Relaxed structures from a DFT study of the aqueous cleavage of the Si-O bond of Si(OH)-O at a bridgehead of the cage Si(OSiH2O)3SiH (a cluster model of SiO2) by HF2⁻; 3 further explicit waters

They can include metastable forms and fragments. Learned potentials proposed many of the starting structures.

The reactants' complex (2 F, 15 H, 10 O and 5 Si atoms, charge -1, singlet), relaxed in B3LYP-D4 in a continuum of water:
32
pbc="F F F"
O -0.19 2.068 -1.292
Si 0.631 1.016 -0.404
O 2.179 0.939 -0.912
Si 3.503 -0.025 -1.036
O 3.632 -0.921 0.338
Si 2.748 -1.435 1.614
O 2.337 -0.136 2.519
Si 1.72 1.385 2.452
O 0.675 1.478 1.177
O 1.39 -2.147 1.066
Si -0.107 -1.871 0.419
O -0.025 -0.474 -0.45
F -3.575 0.341 0.181
F -2.943 -1.744 -0.543
O -2.601 1.484 -2.05
O -2.151 1.565 2.119
O -2.147 -1.069 -3.054
H -1.138 1.861 -1.588
H 3.346 -0.934 -2.188
H 4.693 0.835 -1.157
H 3.531 -2.374 2.413
H 2.824 2.343 2.25
H 0.955 1.647 3.681
H -0.404 -2.991 -0.483
H -1.05 -1.723 1.54
H -3.246 -0.771 -0.179
H -3.036 1.174 -1.221
H -2.465 0.649 -2.557
H -2.642 1.1 1.405
H -1.227 1.578 1.82
H -2.434 -1.434 -2.187
H -2.784 -1.415 -3.696

The products' complex (2 F, 15 H, 10 O and 5 Si atoms, charge -1, singlet), relaxed in B3LYP-D4 in a continuum of water:
32
pbc="F F F"
O 2.213 0.736 1.08
Si 1.461 1.442 -0.15
O 1.777 0.675 -1.534
Si 1.328 -0.184 -2.854
O -0.285 -0.039 -3.091
Si -1.826 -0.168 -2.575
O -2.15 1.051 -1.543
Si -1.712 1.833 -0.17
O -0.121 1.591 0.105
O -2.034 -1.6 -1.826
Si -1.29 -2.694 -0.84
O -0.192 -1.958 0.122
F 2.046 2.932 -0.336
F 1 0.662 3.211
O 2.569 -2.054 0.562
O -0.265 2.988 3.227
O -0.866 -0.955 2.444
H 1.734 0.707 1.998
H 1.665 -1.603 -2.636
H 2.016 0.382 -4.028
H -2.735 -0.076 -3.716
H -2.472 1.284 0.966
H -1.963 3.274 -0.366
H -0.556 -3.654 -1.688
H -2.354 -3.345 -0.046
H -0.921 -1.667 3.099
H 1.62 -2.16 0.341
H 2.627 -1.102 0.776
H 0.088 3.475 2.468
H 0.215 2.122 3.213
H -0.465 -1.557 1.006
H -0.152 -0.34 2.779

An intermediate (2 F, 15 H, 10 O and 5 Si atoms, charge -1, singlet), relaxed in B3LYP-D4 in a continuum of water:
32
pbc="F F F"
O -2.036 0.772 0.419
Si -0.456 1.076 -0.056
O 0.861 0.705 0.911
Si 2.157 -0.279 0.827
O 2.947 -0.086 -0.608
Si 2.749 0.219 -2.198
O 2.394 1.805 -2.406
Si 1.045 2.74 -2.203
O -0.11 1.826 -1.515
O 1.518 -0.686 -2.775
Si -0.053 -1.022 -2.366
O -0.364 -0.542 -0.845
F -0.591 2.588 0.734
F -3.427 -1.805 0.282
O -1.197 -2.514 0.809
O -0.818 -1.647 3.332
O -2.31 0.637 3.148
H -2.414 -0.08 0.14
H 3.094 0.118 1.897
H 1.781 -1.701 0.964
H 3.984 -0.095 -2.915
H 0.568 3.177 -3.529
H 1.426 3.891 -1.358
H -0.211 -2.492 -2.424
H -0.925 -0.37 -3.366
H -2.491 -2.166 0.539
H -1.004 -2.223 1.743
H -0.738 -1.854 0.23
H -1.306 -0.784 3.336
H 0.101 -1.422 3.541
H -2.251 0.778 2.171
H -1.922 1.434 3.54
